Relaxed structures from a DFT study of a free-standing 0.74 nm thick (111) film of NiAl (Pm-3m); 9 atomic layers, both faces Al-terminated, with 7.1 F atoms/nm² adsorbed in an ordered layer on the top face

They can include metastable forms, forms that only their symmetry keeps from distorting, and reference structures, such as a clean host or a free molecule. Many lattices were held, and may come from another functional.

A film (5 Al, 1 F and 4 Ni atoms), relaxed in PBEsol:
10
Lattice="4.0469 0 0 2.0235 3.5047 0 0 0 21.6" pbc="T T F"
Al 2.13 1.329 7.446
Ni 4.153 2.496 8.238
Al 0.107 0.164 8.921
Ni 2.132 1.339 9.906
Al 4.156 2.509 10.612
Ni 0.11 0.179 11.481
Al 2.133 1.348 12.428
Ni 4.157 2.519 12.925
Al 0.108 0.177 13.984
F 4.172 0.253 15.636

A film (5 Al, 1 F and 4 Ni atoms), relaxed in PBEsol:
10
Lattice="4.0469 0 0 2.0234 3.5047 0 0 0 21.6" pbc="T T F"
Al 2.116 1.262 7.523
Ni 4.14 2.43 8.314
Al 0.093 0.093 8.999
Ni 2.116 1.262 9.984
Al 4.14 2.43 10.688
Ni 0.093 0.093 11.556
Al 2.116 1.262 12.502
Ni 4.14 2.43 12.999
Al 0.093 0.093 14.054
F 0.093 0.093 15.708

A film (5 Al, 1 F and 4 Ni atoms), relaxed in r2SCAN:
10
Lattice="4.0469 0 0 2.0234 3.5047 0 0 0 21.6" pbc="T T F"
Al 2.116 1.262 7.525
Ni 4.14 2.43 8.311
Al 0.093 0.093 8.993
Ni 2.116 1.262 9.988
Al 4.14 2.43 10.686
Ni 0.093 0.093 11.551
Al 2.116 1.262 12.517
Ni 4.14 2.43 12.995
Al 0.093 0.093 14.059
F 0.093 0.093 15.703
